Relaxed structures from a DFT study of these cases:
- Mg in place of one Co atom 0.1 Å below the Co/Si-terminated CoSi(100) surface
- Mg in place of one Co atom 0.9 Å below the Co/Si-terminated CoSi(100) surface
- Mg in place of one Co atom 3.0 Å below the Co/Si-terminated CoSi(100) surface
- Mg in place of one Co atom 4.3 Å below the Co/Si-terminated CoSi(100) surface

They can include metastable forms, forms that only their symmetry keeps from distorting, and reference structures, such as a clean host or a free molecule. Many lattices were held, and may come from another functional. Learned potentials proposed many of the starting structures, and made any amorphous part.

A slab (39 Co, 1 Mg and 40 Si atoms), relaxed in rev-vdW-DF2 with the first 24 atoms held:
80
Lattice="8.833 0 0 0 8.833 0 0 0 23.3" pbc="T T F"
Co 3.776 1.568 5.5
Co 8.193 1.568 5.5
Co 3.776 5.985 5.5
Co 8.193 5.985 5.5
Si 2.903 3.722 5.555
Si 7.319 3.722 5.555
Si 2.903 8.139 5.555
Si 7.319 8.139 5.555
Si 1.514 1.514 6.374
Si 5.93 1.514 6.374
Co 0.64 3.776 6.428
Co 5.056 3.776 6.428
Si 1.514 5.93 6.374
Si 5.93 5.93 6.374
Co 0.64 8.193 6.428
Co 5.056 8.193 6.428
Co 2.848 2.848 7.708
Co 7.265 2.848 7.708
Co 2.848 7.265 7.708
Co 7.265 7.265 7.708
Si 3.722 0.695 7.763
Si 8.139 0.695 7.763
Si 3.722 5.111 7.763
Si 8.139 5.111 7.763
Co 1.575 0.632 8.633
Co 5.992 0.63 8.631
Si 0.686 2.892 8.564
Si 5.106 2.891 8.564
Co 1.573 5.049 8.632
Co 5.993 5.05 8.632
Si 0.687 7.308 8.566
Si 5.104 7.309 8.565
Co 3.776 1.553 9.921
Co 8.195 1.554 9.922
Co 3.774 5.973 9.921
Co 8.196 5.971 9.929
Si 2.907 3.711 9.964
Si 7.323 3.713 9.971
Si 2.9 8.124 9.973
Si 7.321 8.125 9.975
Si 1.512 1.505 10.781
Si 5.932 1.504 10.782
Co 0.645 3.767 10.83
Co 5.059 3.759 10.819
Si 1.514 5.916 10.791
Si 5.933 5.926 10.782
Co 0.642 8.171 10.836
Co 5.057 8.177 10.831
Co 2.855 2.847 12.11
Co 7.269 2.836 12.114
Co 2.827 7.245 12.128
Co 7.272 7.253 12.127
Si 3.726 0.669 12.185
Si 8.145 0.668 12.206
Si 3.723 5.099 12.182
Si 8.157 5.088 12.224
Co 1.573 0.642 12.995
Co 5.998 0.653 13.018
Si 0.709 2.881 12.983
Si 5.113 2.889 12.98
Co 5.971 5.088 12.997
Si 0.683 7.287 13.006
Si 5.118 7.318 12.997
Co 1.572 5.011 13.09
Co 3.732 1.568 14.304
Co 8.219 1.627 14.335
Co 3.748 6.002 14.312
Si 2.958 3.744 14.448
Si 7.238 3.72 14.387
Co 8.185 5.92 14.379
Si 7.304 8.146 14.533
Si 2.906 8.174 14.541
Co 5.101 3.778 15.109
Co 0.647 8.202 15.091
Co 5.11 8.205 15.108
Si 1.55 1.445 15.205
Si 5.902 1.579 15.192
Si 5.909 6 15.189
Si 1.571 6.146 15.222
Mg 0.506 3.837 15.897

A slab (39 Co, 1 Mg and 40 Si atoms), relaxed in rev-vdW-DF2 with the first 24 atoms held:
80
Lattice="8.833 0 0 0 8.833 0 0 0 23.3" pbc="T T F"
Co 3.776 1.568 5.5
Co 8.193 1.568 5.5
Co 3.776 5.985 5.5
Co 8.193 5.985 5.5
Si 2.903 3.722 5.555
Si 7.319 3.722 5.555
Si 2.903 8.139 5.555
Si 7.319 8.139 5.555
Si 1.514 1.514 6.374
Si 5.93 1.514 6.374
Co 0.64 3.776 6.428
Co 5.056 3.776 6.428
Si 1.514 5.93 6.374
Si 5.93 5.93 6.374
Co 0.64 8.193 6.428
Co 5.056 8.193 6.428
Co 2.848 2.848 7.708
Co 7.265 2.848 7.708
Co 2.848 7.265 7.708
Co 7.265 7.265 7.708
Si 3.722 0.695 7.763
Si 8.139 0.695 7.763
Si 3.722 5.111 7.763
Si 8.139 5.111 7.763
Co 1.576 0.631 8.634
Co 5.991 0.63 8.63
Si 0.691 2.891 8.569
Si 5.104 2.895 8.565
Co 1.576 5.048 8.631
Co 5.992 5.049 8.631
Si 0.691 7.308 8.564
Si 5.102 7.309 8.566
Co 3.777 1.557 9.917
Co 8.201 1.55 9.919
Co 3.774 5.974 9.921
Co 8.198 5.968 9.92
Si 2.9 3.706 9.973
Si 7.32 3.706 9.973
Si 2.909 8.14 9.987
Si 7.318 8.122 9.969
Si 1.522 1.492 10.81
Si 5.925 1.507 10.774
Co 0.648 3.749 10.839
Co 5.051 3.757 10.838
Si 1.519 5.919 10.784
Si 5.926 5.916 10.783
Co 0.649 8.172 10.829
Co 5.055 8.185 10.831
Co 2.872 2.824 12.131
Co 7.243 2.827 12.108
Co 7.251 7.243 12.113
Co 2.842 7.266 12.128
Si 8.144 0.658 12.162
Si 3.734 5.102 12.188
Si 8.133 5.068 12.184
Si 3.748 0.704 12.287
Co 5.986 0.646 12.994
Si 5.051 2.821 13.033
Si 0.74 2.857 13.01
Co 5.982 5.045 13.009
Co 1.574 5.06 12.995
Si 0.684 7.298 12.985
Si 5.104 7.321 12.999
Co 1.598 0.632 13.098
Co 8.124 1.552 14.244
Co 3.752 5.985 14.315
Co 8.131 5.954 14.299
Si 2.928 3.755 14.431
Si 7.315 3.733 14.509
Si 7.256 8.109 14.512
Si 2.856 8.123 14.611
Si 6.002 1.59 15.106
Co 0.702 3.746 15.099
Co 5.071 3.733 15.097
Co 0.599 8.137 15.09
Co 5.057 8.229 15.118
Si 1.465 5.978 15.16
Si 5.894 5.988 15.172
Si 1.189 1.49 15.367
Mg 3.673 1.555 16.148

A slab (39 Co, 1 Mg and 40 Si atoms), relaxed in rev-vdW-DF2 with the first 24 atoms held:
80
Lattice="8.833 0 0 0 8.833 0 0 0 23.3" pbc="T T F"
Co 3.776 1.568 5.5
Co 8.193 1.568 5.5
Co 3.776 5.985 5.5
Co 8.193 5.985 5.5
Si 2.903 3.722 5.555
Si 7.319 3.722 5.555
Si 2.903 8.139 5.555
Si 7.319 8.139 5.555
Si 1.514 1.514 6.374
Si 5.93 1.514 6.374
Co 0.64 3.776 6.428
Co 5.056 3.776 6.428
Si 1.514 5.93 6.374
Si 5.93 5.93 6.374
Co 0.64 8.193 6.428
Co 5.056 8.193 6.428
Co 2.848 2.848 7.708
Co 7.265 2.848 7.708
Co 2.848 7.265 7.708
Co 7.265 7.265 7.708
Si 3.722 0.695 7.763
Si 8.139 0.695 7.763
Si 3.722 5.111 7.763
Si 8.139 5.111 7.763
Co 1.572 0.619 8.649
Co 5.977 0.648 8.621
Si 0.688 2.895 8.562
Si 5.103 2.892 8.567
Co 5.998 5.04 8.631
Co 1.564 5.055 8.645
Si 0.688 7.301 8.579
Si 5.102 7.305 8.559
Co 3.792 1.545 9.933
Co 8.204 1.567 9.922
Co 3.771 5.975 9.914
Si 7.317 8.134 9.883
Si 2.912 3.711 9.973
Si 7.316 3.706 9.982
Co 8.173 5.981 9.977
Si 2.914 8.133 9.966
Si 1.542 1.505 10.786
Si 5.951 1.486 10.809
Co 0.664 3.739 10.829
Co 5.058 3.751 10.841
Si 1.488 5.923 10.811
Si 5.91 5.902 10.773
Co 0.578 8.187 10.921
Co 5.11 8.153 10.857
Co 2.866 2.853 12.133
Co 2.861 7.265 12.078
Si 3.763 0.703 12.195
Si 8.238 0.855 12.227
Co 7.245 2.862 12.161
Si 8.182 4.966 12.236
Si 3.736 5.1 12.203
Mg 7.31 7.34 12.325
Co 6.054 0.624 13.048
Co 1.631 0.682 13.035
Si 5.122 2.922 13.029
Co 1.606 5.064 13.05
Co 6.003 5.124 13.004
Si 0.749 2.907 13.054
Si 0.906 7.323 13.132
Si 4.936 7.351 13.064
Co 3.763 1.59 14.324
Co 8.207 6.044 14.31
Co 8.155 1.603 14.383
Co 3.707 5.986 14.367
Si 2.919 3.746 14.581
Si 7.33 3.788 14.596
Si 2.907 8.204 14.68
Si 7.319 8.243 14.913
Co 5.126 3.815 15.134
Si 1.507 1.605 15.226
Si 5.902 1.607 15.21
Co 0.705 3.795 15.153
Si 5.919 6.043 15.157
Co 0.711 8.243 15.173
Co 5.097 8.222 15.174
Si 1.492 5.996 15.271

A slab (39 Co, 1 Mg and 40 Si atoms), relaxed in rev-vdW-DF2 with the first 24 atoms held:
80
Lattice="8.833 0 0 0 8.833 0 0 0 23.3" pbc="T T F"
Co 3.776 1.568 5.5
Co 8.193 1.568 5.5
Co 3.776 5.985 5.5
Co 8.193 5.985 5.5
Si 2.903 3.722 5.555
Si 7.319 3.722 5.555
Si 2.903 8.139 5.555
Si 7.319 8.139 5.555
Si 1.514 1.514 6.374
Si 5.93 1.514 6.374
Co 0.64 3.776 6.428
Co 5.056 3.776 6.428
Si 1.514 5.93 6.374
Si 5.93 5.93 6.374
Co 0.64 8.193 6.428
Co 5.056 8.193 6.428
Co 2.848 2.848 7.708
Co 7.265 2.848 7.708
Co 2.848 7.265 7.708
Co 7.265 7.265 7.708
Si 3.722 0.695 7.763
Si 8.139 0.695 7.763
Si 3.722 5.111 7.763
Si 8.139 5.111 7.763
Si 5.101 7.247 8.447
Co 1.549 0.659 8.631
Si 0.692 2.905 8.571
Si 5.089 2.876 8.562
Co 5.984 5.02 8.627
Si 0.695 7.295 8.554
Co 5.991 0.582 8.719
Co 1.596 5.059 8.657
Co 8.204 1.574 9.941
Co 8.224 5.948 9.944
Co 3.838 6.051 9.946
Si 7.469 8.129 9.922
Co 3.78 1.517 9.967
Si 2.892 3.713 9.991
Si 7.348 3.71 9.973
Si 2.76 8.138 9.974
Si 1.502 1.526 10.832
Si 5.946 1.661 10.816
Si 6.013 5.769 10.812
Si 1.532 5.926 10.834
Co 0.648 3.777 10.86
Co 5.015 3.768 10.853
Mg 5.086 8.149 10.857
Co 0.643 8.185 10.898
Co 7.179 7.264 12.095
Si 8.096 0.688 12.227
Co 2.823 2.883 12.16
Co 7.26 2.892 12.18
Si 3.736 5.149 12.244
Si 8.153 5.113 12.249
Co 2.874 7.31 12.159
Si 3.663 0.745 12.3
Co 5.94 0.66 13.024
Si 0.683 2.928 13.046
Co 1.535 0.679 13.078
Si 5.085 2.931 13.058
Co 1.574 5.106 13.058
Co 5.984 5.091 13.087
Si 0.691 7.339 13.059
Si 5.11 7.318 13.227
Co 8.119 1.6 14.346
Co 8.119 6.039 14.344
Co 3.709 1.614 14.399
Co 3.691 6.001 14.404
Si 2.872 3.771 14.596
Si 7.289 3.771 14.594
Si 2.881 8.202 14.631
Si 7.287 8.208 14.61
Si 1.44 1.624 15.235
Si 5.881 1.627 15.241
Co 0.654 3.828 15.15
Co 5.078 3.817 15.173
Si 1.438 6.041 15.233
Co 0.66 8.241 15.163
Si 5.875 6.014 15.298
Co 5.091 8.252 15.251
